Relaxed structures from a DFT study of interstitial F in amorphous In-Zn oxide (In:Zn = 2:1)

They can include metastable forms and reference structures, such as a clean host or a free molecule. Learned potentials proposed many of the starting structures, and made any amorphous part.

A periodic cell (In48O96Zn24), relaxed in r2SCAN:
168
Lattice="13.0828 0 0 0 13.0828 0 0 0 13.0828" pbc="T T T"
Zn 9.738 3.711 0.196
O 6.104 7.5 0.24
O 5.181 11.477 0.351
O 10.539 1.849 0.454
O 0.098 7.845 0.576
O 0.324 3.003 0.709
O 7.75 12.64 0.848
O 3.099 9.06 0.907
O 5.22 1.516 1.038
O 3.03 3.23 0.976
O 11.028 4.984 0.975
O 8.096 9.66 0.955
O 10.362 7.86 1.123
O 0.413 11.071 1.074
O 2.359 0.165 1.158
O 8.178 2.97 1.192
O 10.664 10.787 1.156
O 5.311 4.904 1.458
Zn 4.255 12.824 1.481
Zn 1.699 1.881 1.664
O 8.078 6.342 1.716
O 1.164 5.451 1.938
In 6.646 10.96 1.866
In 7.12 1.205 2.016
In 3.256 5.422 2.091
Zn 4.664 2.989 2.24
Zn 10.198 1.637 2.35
In 12.653 4.133 2.323
In 7.278 4.462 2.311
In 5.923 7.326 2.281
Zn 0.348 7.284 2.425
In 9.662 9.424 2.449
Zn 1.793 11.793 2.362
In 10.1 6.252 2.511
In 12.007 11.527 2.474
O 3.526 11.211 2.913
O 5.848 12.675 2.935
O 3.958 7.141 3.017
In 3.153 9.097 3.059
O 6.114 9.281 3.097
O 11.19 3.056 3.19
O 11.102 0.109 3.323
O 6.34 2.824 3.406
O 12.084 6.078 3.431
O 1.104 8.698 3.443
O 0.996 2.178 3.494
O 8.618 1.142 3.612
O 8.46 10.875 3.589
O 3.586 3.939 3.673
O 9.039 4.859 3.835
O 6.33 5.811 3.84
O 0.481 11.965 3.833
O 11.302 9.947 3.895
O 9.288 7.847 3.952
In 12.84 0.8 4.499
Zn 0.208 9.99 4.508
In 4.636 12.06 4.53
In 9.487 12.443 4.533
Zn 2.243 2.975 4.798
In 8.007 6.42 4.846
In 7.208 9.723 4.88
In 10.269 3.561 4.959
In 4.999 4.665 4.979
In 7.276 1.923 5.144
O 3.567 9.272 5.13
Zn 10.492 8.8 5.305
In 12.885 6.01 5.367
O 11.423 1.903 5.668
O 5.668 0.85 5.84
O 1.063 4.233 5.766
O 6.643 7.877 5.814
O 5.906 11.001 5.808
O 3.053 12.081 5.807
O 6.282 3.665 6.238
In 4.534 7.837 6.215
O 3.183 2.252 6.342
O 8.879 2.714 6.34
O 11.483 4.662 6.285
O 11.539 7.569 6.345
O 8.868 9.502 6.346
O 10.832 12.134 6.302
O 8.327 12.944 6.282
O 4.028 5.85 6.355
O 0.49 10.27 6.391
O 0.508 0.678 6.527
O 1.197 6.946 6.524
O 8.555 5.949 6.762
In 2.627 10.261 6.78
In 12.838 2.939 6.956
Zn 12.675 11.943 7.066
In 2.521 0.427 7.163
In 10.102 1.03 7.176
Zn 0.065 8.425 7.183
In 6.292 12.484 7.227
In 2.222 5.316 7.431
In 5.011 2.36 7.486
In 8.007 7.933 7.562
In 9.285 11.209 7.619
In 7.87 4.122 7.745
In 10.733 6.027 7.748
O 3.643 8.749 7.833
O 4.604 0.323 8.274
O 11.578 1.945 8.438
O 0.927 3.806 8.498
O 2.462 11.479 8.542
O 3.846 3.821 8.556
O 7.322 11.348 8.608
O 6.839 2.496 8.663
O 9.785 4.351 8.769
O 6.404 8.275 8.767
O 9.438 7.208 8.902
O 0.608 8.918 8.905
O 9.65 12.945 8.868
O 12.674 12.122 9.034
O 12.343 6.057 9.056
O 10.238 10.068 9.056
O 1.97 1 9.221
Zn 2.352 2.837 9.387
O 2.494 6.277 9.379
O 7.292 5.102 9.702
In 12.989 1.011 9.803
In 3.705 8.152 9.794
Zn 10.54 2.965 9.876
Zn 12.88 4.48 10.012
In 1.124 10.595 9.954
In 3.52 12.714 9.995
In 6.716 9.923 10.13
Zn 6.759 6.914 10.18
In 0.593 7.279 10.184
Zn 8.228 12.816 10.164
In 3.983 4.945 10.29
Zn 9.149 5.363 10.377
In 10.037 8.422 10.442
In 11.076 11.501 10.352
O 4.701 9.865 10.631
In 7.067 3.094 10.677
O 12.208 2.87 10.838
O 4.926 6.698 10.811
O 7.859 8.347 11.068
O 2.659 3.488 11.232
O 2.126 8.556 11.188
O 9.175 3.372 11.347
O 11.974 8.04 11.269
O 4.606 0.643 11.42
O 7.455 1.151 11.389
O 7.383 11.449 11.369
O 2.474 11.541 11.445
O 12.817 10.898 11.465
O 5.389 3.922 11.643
O 9.927 12.739 11.591
O 0.245 5.568 11.668
O 0.2 0.613 11.8
O 9.659 6.478 11.83
O 10.248 9.96 11.812
Zn 6.207 12.827 12.248
Zn 9.16 1.299 12.306
In 4.159 2.377 12.44
In 3.796 10.213 12.467
Zn 12.245 1.96 12.63
In 11.647 6.526 12.709
Zn 0.998 12.217 12.65
In 1.58 4.448 12.831
Zn 5.084 5.946 12.767
In 9.002 11.263 12.837
In 12.114 9.601 12.933
Zn 2.027 7.757 13.023
O 3.047 6.022 13.061
In 8.232 7.681 13.077

A periodic cell (FIn48O96Zn24, charge -1), relaxed in r2SCAN:
169
Lattice="13.0828 0 0 0 13.0828 0 0 0 13.0828" pbc="T T T"
In 8.23 7.695 0.009
Zn 9.722 3.704 0.217
O 6.095 7.505 0.255
O 5.192 11.448 0.341
O 10.482 1.853 0.45
O 0.094 7.805 0.553
O 0.3 3.054 0.652
O 3.117 8.927 0.841
O 7.744 12.643 0.864
O 5.245 1.505 1.043
O 3.006 3.186 0.973
O 11.016 4.987 0.97
O 8.121 9.659 0.968
O 0.458 10.942 1.008
O 10.385 7.875 1.148
O 10.678 10.832 1.138
O 2.44 0.144 1.158
O 8.128 2.966 1.174
O 5.285 4.905 1.441
F 12.769 0.588 1.475
Zn 4.291 12.809 1.508
Zn 1.581 1.8 1.622
O 8.088 6.319 1.683
In 6.667 10.948 1.869
In 7.105 1.19 2.05
O 1.15 5.449 1.959
In 3.231 5.371 2.058
Zn 4.626 2.945 2.249
In 12.05 11.812 2.238
In 12.661 4.096 2.321
In 7.244 4.465 2.282
In 5.877 7.343 2.289
Zn 1.772 11.794 2.3
Zn 10.217 1.594 2.354
Zn 0.282 7.241 2.403
In 10.08 6.247 2.505
In 9.731 9.463 2.455
O 3.429 11.009 2.775
O 3.916 7.088 3.031
In 2.986 8.963 2.99
O 5.741 12.561 2.971
O 6.104 9.283 3.126
O 11.158 3.056 3.171
O 11.028 0.103 3.423
O 6.312 2.843 3.41
O 12.045 6.046 3.437
O 0.973 2.249 3.489
O 0.993 8.617 3.509
O 8.575 1.13 3.628
O 8.444 10.876 3.557
O 3.587 3.935 3.667
O 9.021 4.842 3.839
O 6.32 5.834 3.814
O 0.454 11.972 3.756
O 11.223 9.989 3.94
O 9.224 7.865 3.96
Zn 0.081 10.065 4.411
In 4.547 11.497 4.439
In 12.839 0.816 4.451
In 9.476 12.395 4.561
Zn 2.242 2.981 4.789
In 7.997 6.387 4.856
In 7.305 9.658 4.861
In 10.287 3.566 4.958
In 4.99 4.685 4.965
In 7.301 2.01 5.138
O 3.614 9.354 5.055
Zn 10.486 8.791 5.305
In 12.89 6.025 5.353
O 11.455 1.919 5.667
O 1.081 4.262 5.766
O 6.65 7.852 5.825
O 5.988 10.932 5.811
O 3.124 12.024 5.813
O 5.779 1.005 5.999
O 6.324 3.776 6.24
In 4.546 7.877 6.168
O 3.202 2.288 6.332
O 11.498 4.667 6.28
O 4.012 5.897 6.313
O 11.524 7.554 6.339
O 0.463 10.276 6.325
O 10.851 12.141 6.345
O 8.351 12.868 6.307
O 8.91 2.717 6.358
O 8.883 9.49 6.377
O 0.555 0.665 6.47
O 1.196 6.973 6.509
O 8.585 5.958 6.77
In 2.556 10.244 6.786
In 12.863 2.945 6.943
In 2.579 0.432 7.1
Zn 0.037 8.451 7.133
Zn 12.695 11.961 7.052
In 10.131 1.022 7.173
In 6.262 12.48 7.181
In 2.227 5.337 7.411
In 5.047 2.392 7.496
In 8.012 7.927 7.579
In 9.26 11.233 7.628
In 10.732 6.02 7.745
In 7.884 4.142 7.764
O 3.629 8.749 7.789
O 4.573 0.316 8.271
O 11.599 1.958 8.426
O 0.941 3.809 8.49
O 3.865 3.848 8.542
O 2.438 11.452 8.543
O 7.286 11.393 8.625
O 6.848 2.538 8.691
O 9.791 4.352 8.784
O 6.401 8.288 8.769
O 9.448 7.207 8.914
O 0.577 8.926 8.861
O 9.649 12.972 8.891
O 12.347 6.025 9.037
O 12.663 12.127 9.022
O 10.18 10.084 9.078
O 1.969 0.998 9.164
Zn 2.379 2.825 9.339
O 2.5 6.286 9.354
O 7.294 5.133 9.717
In 13.001 1.02 9.787
In 3.7 8.156 9.767
Zn 10.54 2.961 9.894
In 1.102 10.583 9.949
Zn 12.875 4.446 10.009
In 3.488 12.713 9.982
In 0.573 7.274 10.134
In 6.706 9.94 10.128
Zn 8.195 12.83 10.15
Zn 6.747 6.932 10.195
In 3.969 4.948 10.297
In 11.056 11.521 10.341
Zn 9.151 5.365 10.394
In 10.023 8.427 10.455
O 4.694 9.841 10.636
In 7.065 3.117 10.7
O 4.911 6.705 10.811
O 12.195 2.847 10.858
O 7.841 8.36 11.082
O 2.092 8.546 11.135
O 2.661 3.463 11.198
O 11.972 8.031 11.251
O 4.587 0.632 11.414
O 7.431 1.153 11.387
O 9.156 3.399 11.353
O 12.787 10.897 11.442
O 2.473 11.514 11.437
O 7.383 11.454 11.376
O 0.252 5.572 11.632
O 9.926 12.745 11.608
O 5.372 3.921 11.652
O 0.278 0.617 11.757
O 9.656 6.504 11.835
O 10.246 9.948 11.828
Zn 6.186 12.819 12.248
Zn 9.113 1.29 12.326
In 4.146 2.357 12.447
In 3.787 10.198 12.481
Zn 0.985 12.194 12.635
Zn 12.242 1.837 12.698
In 11.649 6.505 12.69
In 1.566 4.41 12.784
Zn 5.076 5.949 12.765
In 9 11.264 12.835
Zn 1.995 7.694 12.945
In 12.125 9.582 12.925
O 3.029 5.971 13.017

A periodic cell (FIn48O96Zn24, charge -1), relaxed in HSE06:
169
Lattice="13.0828 0 0 0 13.0828 0 0 0 13.0828" pbc="T T T"
In 8.233 7.701 0.026
Zn 9.703 3.705 0.206
O 6.108 7.508 0.287
O 10.478 1.866 0.44
O 5.198 11.45 0.35
O 0.06 7.815 0.557
O 0.308 3.075 0.651
O 3.092 8.964 0.831
O 7.752 12.647 0.872
O 5.255 1.508 1.041
O 3.012 3.18 0.956
O 11.001 5.008 0.967
O 8.121 9.672 0.978
O 0.433 10.958 0.99
O 10.674 10.831 1.147
O 2.443 0.142 1.164
O 8.121 2.982 1.183
O 10.346 7.874 1.166
O 5.275 4.901 1.44
F 12.752 0.596 1.462
Zn 4.296 12.82 1.51
Zn 1.583 1.805 1.637
O 8.083 6.31 1.689
In 6.674 10.959 1.875
In 7.112 1.201 2.041
O 1.149 5.451 1.994
In 3.226 5.38 2.073
Zn 4.637 2.97 2.233
In 12.041 11.829 2.222
In 12.624 4.142 2.272
In 7.231 4.475 2.277
In 5.895 7.361 2.31
Zn 1.765 11.787 2.285
Zn 10.246 1.606 2.356
Zn 0.271 7.252 2.41
In 10.061 6.255 2.514
In 9.733 9.47 2.464
O 3.409 10.994 2.805
O 3.929 7.104 2.997
In 2.991 8.959 2.993
O 5.732 12.545 2.975
O 6.131 9.293 3.131
O 11.184 3.074 3.177
O 11.029 0.101 3.432
O 6.325 2.845 3.395
O 12.03 6.057 3.441
O 1.015 2.178 3.515
O 1.012 8.623 3.497
O 8.566 1.133 3.626
O 8.463 10.872 3.579
O 3.603 3.957 3.675
O 0.434 11.962 3.736
O 6.323 5.842 3.82
O 9.033 4.851 3.854
O 11.231 9.944 3.936
O 9.201 7.861 3.968
Zn 0.083 10.062 4.404
In 4.548 11.475 4.438
In 12.852 0.797 4.463
In 9.467 12.411 4.559
Zn 2.253 2.982 4.789
In 7.996 6.383 4.866
In 7.315 9.662 4.872
In 10.299 3.565 4.956
In 4.987 4.714 4.977
In 7.301 2.04 5.123
O 3.628 9.338 5.075
Zn 10.475 8.774 5.308
In 12.871 6.005 5.353
O 11.472 1.921 5.664
O 1.073 4.252 5.769
O 6.653 7.862 5.834
O 5.998 10.942 5.8
O 3.163 12.016 5.837
O 5.83 1.021 6.027
O 6.324 3.791 6.227
In 4.565 7.891 6.208
O 3.228 2.273 6.324
O 8.917 2.713 6.339
O 11.491 4.664 6.285
O 4.005 5.919 6.313
O 11.52 7.537 6.345
O 0.491 10.265 6.323
O 10.853 12.144 6.346
O 8.365 12.84 6.309
O 8.881 9.492 6.393
O 0.569 0.641 6.466
O 1.176 6.947 6.495
O 8.572 5.965 6.777
In 2.573 10.249 6.794
In 12.859 2.952 6.939
In 2.59 0.44 7.084
Zn 0.049 8.441 7.123
Zn 12.701 11.949 7.054
In 10.142 1.015 7.16
In 6.265 12.475 7.175
In 2.216 5.348 7.405
In 5.061 2.388 7.491
In 8.029 7.929 7.581
In 9.258 11.246 7.633
In 7.891 4.149 7.757
In 10.741 6.023 7.757
O 3.629 8.751 7.815
O 4.57 0.314 8.267
O 11.609 1.952 8.407
O 0.947 3.811 8.473
O 3.882 3.829 8.538
O 2.433 11.443 8.553
O 7.273 11.401 8.63
O 6.853 2.563 8.68
O 9.791 4.36 8.775
O 6.434 8.296 8.77
O 9.467 7.223 8.91
O 0.552 8.919 8.866
O 9.64 12.992 8.875
O 12.351 6.014 9.044
O 12.649 12.122 9.029
O 10.137 10.106 9.108
O 1.96 1.003 9.151
Zn 2.381 2.831 9.328
O 2.512 6.266 9.343
O 7.298 5.138 9.712
In 12.995 1.012 9.768
In 3.678 8.131 9.785
Zn 10.541 2.961 9.874
In 1.098 10.57 9.936
Zn 12.906 4.444 10.016
In 3.464 12.731 9.97
In 0.549 7.274 10.134
In 6.703 9.934 10.132
Zn 8.19 12.814 10.143
Zn 6.74 6.936 10.195
In 3.993 4.925 10.275
In 11.06 11.511 10.349
Zn 9.145 5.365 10.396
In 10.007 8.433 10.466
In 7.075 3.111 10.684
O 4.708 9.773 10.672
O 12.197 2.84 10.832
O 4.903 6.68 10.815
O 7.84 8.36 11.099
O 2.065 8.508 11.119
O 2.669 3.477 11.193
O 11.952 8.023 11.249
O 9.15 3.398 11.337
O 4.558 0.621 11.418
O 7.432 1.151 11.373
O 12.788 10.869 11.423
O 7.374 11.442 11.379
O 2.481 11.496 11.418
O 5.376 3.881 11.617
O 9.911 12.718 11.598
O 0.236 0.595 11.731
O 0.25 5.573 11.651
O 9.648 6.505 11.844
O 10.249 9.941 11.845
Zn 6.183 12.821 12.238
Zn 9.116 1.269 12.321
In 4.157 2.356 12.441
In 3.804 10.213 12.485
Zn 0.985 12.188 12.609
Zn 12.252 1.857 12.682
In 11.637 6.515 12.687
In 1.586 4.413 12.779
Zn 5.041 5.996 12.784
In 8.991 11.252 12.834
In 12.12 9.592 12.922
Zn 1.976 7.716 12.951
O 3.01 5.984 13.054

A periodic cell (In48O96Zn24), relaxed in HSE06:
168
Lattice="13.0828 0 0 0 13.0828 0 0 0 13.0828" pbc="T T T"
In 8.223 7.68 0.002
Zn 9.72 3.7 0.202
O 6.11 7.488 0.281
O 5.164 11.463 0.346
O 10.535 1.849 0.45
O 0.062 7.85 0.565
O 0.326 3.002 0.702
O 3.075 9.001 0.846
O 7.73 12.634 0.879
O 3.033 3.22 0.967
O 11.017 4.998 0.963
O 8.084 9.657 0.96
O 5.223 1.506 1.064
O 10.339 7.854 1.15
O 0.343 11.085 1.059
O 2.36 0.163 1.177
O 8.188 2.94 1.238
O 10.636 10.786 1.16
O 5.305 4.882 1.456
Zn 4.248 12.814 1.505
Zn 1.702 1.885 1.681
O 8.085 6.307 1.699
In 6.632 10.951 1.848
O 1.156 5.434 1.941
In 7.083 1.165 2.07
In 3.248 5.394 2.075
Zn 4.667 2.989 2.256
In 12.617 4.148 2.274
In 7.265 4.456 2.295
In 5.929 7.345 2.308
Zn 1.732 11.805 2.327
Zn 10.171 1.659 2.358
Zn 0.29 7.254 2.402
In 9.657 9.42 2.443
In 10.076 6.245 2.512
In 11.958 11.538 2.477
O 3.404 11.046 2.812
O 3.956 7.114 2.994
In 3.044 8.985 2.995
O 5.736 12.553 2.971
O 6.15 9.293 3.127
O 11.195 3.069 3.189
O 11.092 0.122 3.339
O 6.35 2.825 3.403
O 12.058 6.058 3.434
O 1.027 2.127 3.519
O 1.061 8.616 3.485
O 8.586 1.131 3.636
O 8.515 10.875 3.6
O 3.606 3.964 3.684
O 6.34 5.832 3.831
O 0.448 11.949 3.818
O 9.049 4.858 3.857
O 11.311 9.922 3.874
O 9.244 7.857 3.959
In 12.852 0.784 4.511
Zn 0.19 9.989 4.493
In 4.545 11.527 4.457
In 9.488 12.457 4.551
Zn 2.26 2.978 4.8
In 8.008 6.397 4.864
In 7.311 9.705 4.88
In 10.311 3.578 4.968
In 4.989 4.729 4.991
In 7.309 2.045 5.148
O 3.646 9.363 5.078
Zn 10.491 8.79 5.295
In 12.885 6.006 5.356
O 11.47 1.922 5.672
O 1.075 4.247 5.762
O 6.672 7.886 5.82
O 6 10.977 5.806
O 3.151 12.033 5.855
O 5.828 1.025 6.034
O 6.325 3.797 6.235
In 4.584 7.908 6.208
O 3.229 2.28 6.341
O 8.925 2.73 6.346
O 11.504 4.673 6.293
O 4.013 5.938 6.324
O 11.54 7.557 6.334
O 10.877 12.158 6.311
O 8.386 12.868 6.312
O 8.906 9.508 6.376
O 0.511 10.262 6.377
O 0.571 0.661 6.507
O 1.186 6.948 6.5
O 8.584 5.979 6.773
In 2.602 10.264 6.827
In 12.869 2.955 6.952
In 2.596 0.451 7.117
Zn 12.708 11.955 7.076
In 10.141 1.028 7.171
Zn 0.06 8.422 7.167
In 6.279 12.496 7.198
In 2.228 5.356 7.415
In 5.064 2.402 7.502
In 8.046 7.947 7.571
In 9.275 11.254 7.628
In 7.896 4.164 7.76
In 10.753 6.038 7.756
O 3.645 8.755 7.819
O 4.575 0.33 8.285
O 11.614 1.957 8.419
O 0.958 3.827 8.476
O 3.882 3.842 8.553
O 7.295 11.406 8.628
O 2.447 11.464 8.576
O 6.864 2.57 8.681
O 9.803 4.375 8.775
O 6.445 8.308 8.754
O 9.476 7.235 8.904
O 0.587 8.927 8.891
O 9.658 12.989 8.878
O 12.363 6.051 9.048
O 12.661 12.126 9.049
O 10.172 10.115 9.094
O 1.961 1.016 9.191
Zn 2.383 2.846 9.351
O 2.503 6.279 9.36
O 7.313 5.139 9.714
In 13 1.013 9.783
In 3.682 8.139 9.788
Zn 10.551 2.974 9.866
Zn 12.926 4.481 10.007
In 1.105 10.588 9.954
In 3.478 12.743 9.991
In 6.706 9.941 10.125
Zn 6.744 6.942 10.174
In 0.562 7.293 10.164
Zn 8.204 12.822 10.155
In 3.985 4.944 10.287
Zn 9.158 5.379 10.387
In 11.064 11.52 10.363
In 10.013 8.447 10.455
In 7.087 3.118 10.682
O 4.706 9.795 10.657
O 12.222 2.872 10.816
O 4.912 6.693 10.804
O 7.847 8.365 11.084
O 2.089 8.528 11.146
O 2.672 3.492 11.22
O 9.174 3.386 11.347
O 11.951 8.037 11.259
O 4.563 0.643 11.436
O 7.44 1.165 11.388
O 7.363 11.449 11.38
O 2.471 11.523 11.441
O 12.8 10.876 11.451
O 5.394 3.912 11.632
O 9.895 12.721 11.601
O 0.247 5.575 11.678
O 0.157 0.591 11.773
O 9.649 6.501 11.845
O 10.242 9.961 11.832
Zn 6.184 12.832 12.241
Zn 9.136 1.28 12.328
In 4.179 2.386 12.448
In 3.793 10.207 12.467
Zn 12.24 1.963 12.612
Zn 0.971 12.201 12.62
In 11.633 6.534 12.695
In 1.581 4.427 12.812
Zn 5.068 5.962 12.779
In 8.976 11.252 12.836
In 12.092 9.609 12.93
Zn 1.992 7.721 12.969
O 3.032 5.993 13.06

A periodic cell (In48O96Zn24), relaxed in r2SCAN:
168
Lattice="13.0828 0 0 0 13.0828 0 0 0 13.0828" pbc="T T T"
Zn 9.743 3.706 0.21
O 6.1 7.498 0.26
O 5.167 11.464 0.343
O 10.541 1.844 0.46
O 0.099 7.842 0.564
O 0.324 2.987 0.708
O 3.103 8.971 0.858
O 7.73 12.638 0.874
O 3.031 3.227 0.982
O 11.039 4.983 0.97
O 8.092 9.651 0.957
O 5.215 1.502 1.069
O 10.38 7.861 1.139
O 0.379 11.069 1.071
O 2.36 0.167 1.174
O 8.2 2.93 1.234
O 10.649 10.796 1.155
O 5.313 4.889 1.457
Zn 4.248 12.804 1.506
Zn 1.701 1.881 1.673
O 8.096 6.317 1.692
O 1.158 5.439 1.922
In 6.638 10.947 1.854
In 7.081 1.163 2.079
In 3.253 5.393 2.067
Zn 4.658 2.974 2.266
In 12.657 4.113 2.326
In 7.277 4.453 2.3
In 5.915 7.337 2.297
Zn 1.744 11.812 2.346
Zn 10.15 1.663 2.356
Zn 0.302 7.249 2.402
In 9.668 9.421 2.444
In 10.096 6.241 2.508
In 11.976 11.554 2.472
O 3.432 11.071 2.787
O 3.947 7.104 3.034
In 3.045 8.996 2.995
O 5.751 12.57 2.976
O 6.124 9.29 3.13
O 11.173 3.063 3.19
O 11.094 0.137 3.329
O 6.337 2.83 3.417
O 12.072 6.056 3.435
O 0.988 2.201 3.497
O 1.047 8.623 3.493
O 8.595 1.138 3.643
O 8.494 10.887 3.579
O 3.592 3.946 3.677
O 9.039 4.853 3.847
O 6.338 5.827 3.825
O 0.465 11.965 3.832
O 11.301 9.952 3.891
O 9.263 7.861 3.958
In 12.844 0.807 4.506
Zn 0.18 9.994 4.5
In 4.549 11.559 4.464
In 9.499 12.453 4.552
Zn 2.254 2.98 4.803
In 8.008 6.402 4.861
In 7.305 9.705 4.876
In 10.301 3.584 4.976
In 4.992 4.704 4.981
O 3.635 9.387 5.061
In 7.31 2.023 5.163
Zn 10.5 8.8 5.301
In 12.907 6.029 5.36
O 11.456 1.924 5.679
O 1.087 4.261 5.763
O 6.67 7.88 5.817
O 5.989 10.968 5.828
O 3.107 12.048 5.825
O 5.783 1.011 6.006
O 6.329 3.786 6.248
In 4.565 7.898 6.167
O 11.515 4.679 6.294
O 4.023 5.92 6.325
O 11.547 7.573 6.337
O 10.876 12.161 6.311
O 8.374 12.895 6.315
O 3.208 2.297 6.351
O 8.921 2.737 6.369
O 8.908 9.506 6.367
O 0.484 10.278 6.38
O 0.56 0.687 6.516
O 1.211 6.979 6.515
O 8.599 5.974 6.772
In 2.586 10.265 6.815
In 12.874 2.956 6.958
In 2.589 0.447 7.136
Zn 12.705 11.971 7.075
In 10.134 1.039 7.189
Zn 0.051 8.436 7.178
In 6.285 12.506 7.207
In 2.242 5.35 7.423
In 5.055 2.407 7.508
In 8.027 7.947 7.576
In 9.286 11.243 7.625
In 10.747 6.04 7.75
In 7.893 4.161 7.77
O 3.646 8.757 7.793
O 4.586 0.335 8.289
O 11.608 1.968 8.441
O 0.957 3.829 8.496
O 3.872 3.865 8.558
O 7.316 11.401 8.627
O 2.456 11.478 8.563
O 6.865 2.544 8.692
O 9.807 4.37 8.787
O 6.412 8.301 8.762
O 9.457 7.221 8.914
O 0.622 8.936 8.886
O 9.674 12.973 8.896
O 12.364 6.065 9.043
O 12.679 12.135 9.043
O 10.221 10.095 9.068
O 1.979 1.015 9.207
Zn 2.389 2.845 9.36
O 2.501 6.303 9.372
O 7.31 5.137 9.722
In 13.012 1.026 9.8
In 3.711 8.168 9.77
Zn 10.554 2.977 9.89
Zn 12.9 4.488 10.003
In 1.116 10.603 9.965
In 3.511 12.725 10.003
In 6.714 9.95 10.125
Zn 6.756 6.941 10.183
In 0.593 7.296 10.167
Zn 8.216 12.838 10.166
In 3.972 4.969 10.311
Zn 9.166 5.381 10.391
In 10.034 8.444 10.449
In 11.067 11.532 10.356
O 4.696 9.873 10.62
In 7.082 3.124 10.7
O 12.225 2.885 10.845
O 4.925 6.722 10.812
O 7.852 8.369 11.075
O 2.67 3.481 11.224
O 2.124 8.569 11.164
O 11.978 8.048 11.261
O 4.598 0.65 11.435
O 7.447 1.168 11.406
O 9.183 3.396 11.363
O 7.377 11.464 11.383
O 12.805 10.904 11.467
O 2.47 11.544 11.458
O 9.915 12.748 11.613
O 5.395 3.947 11.663
O 0.257 5.579 11.661
O 0.201 0.615 11.797
O 9.664 6.505 11.838
O 10.245 9.969 11.822
Zn 9.138 1.298 12.342
Zn 6.193 12.832 12.256
In 4.174 2.386 12.453
In 3.784 10.196 12.464
Zn 12.235 1.95 12.629
Zn 0.982 12.21 12.644
In 11.651 6.527 12.7
In 1.568 4.423 12.815
Zn 5.098 5.936 12.77
In 8.99 11.266 12.842
In 12.105 9.603 12.934
O 3.05 5.986 13.032
Zn 2.011 7.705 12.967
In 8.227 7.681 13.076
